Relaxed crystal structures

ZnSiO3 (Ibam), relaxed in HSE06:
{"group": "Ibam", "cell": {"a": 9.397, "b": 10.904, "c": 5.47}, "sites": [["Zn", "8g", 0, 0.2477, 0.25], ["Si", "8j", 0.2482, 0.4193, 0], ["O", "8f", 0.2541, 0, 0.25], ["O", "8j", 0.1072, 0.839, 0], ["O", "8j", 0.1076, 0.3338, 0]]}
